Relaxed structures: Tl6SePo2

Films of Tl6SePo2 were cut with (001) or (100) faces. Each has the bulk's composition, and bare surfaces. Indices refer to the conventional cell of the ordered crystal (C2/m). The in-plane lattice was held at the bulk's, and all atoms relaxed.

The (001) surface of Tl6SePo2 (C2/m), 8.2 Å film, relaxed in PBEsol (VASP):
9
Lattice="4.5553 0 0 -2.2777 8.6661 0 0 0 19.5766" pbc="T T F"
Po 0 5.675 6.906
Tl 0 2.534 7.361
Tl 2.278 0.024 7.847
Tl 2.278 5.429 9.065
Se 2.278 8.415 9.788
Tl 0 2.734 10.511
Tl 0 8.139 11.73
Tl 2.278 5.629 12.216
Po 2.278 2.488 12.671

The (100) surface of Tl6SePo2 (C2/m), 8.9 Å film, relaxed in PBEsol (VASP):
9
Lattice="4.5553 0 0 0 8.0362 0 0 0 19.0552" pbc="T T F"
Po 0 2.581 6.314
Tl 2.278 0.268 6.565
Tl 2.278 4.432 7.512
Se 2.278 0.275 9.528
Tl 0 6.322 9.452
Tl 0 2.264 9.604
Tl 2.278 4.153 11.543
Tl 2.278 0.281 12.49
Po 0 6.004 12.742
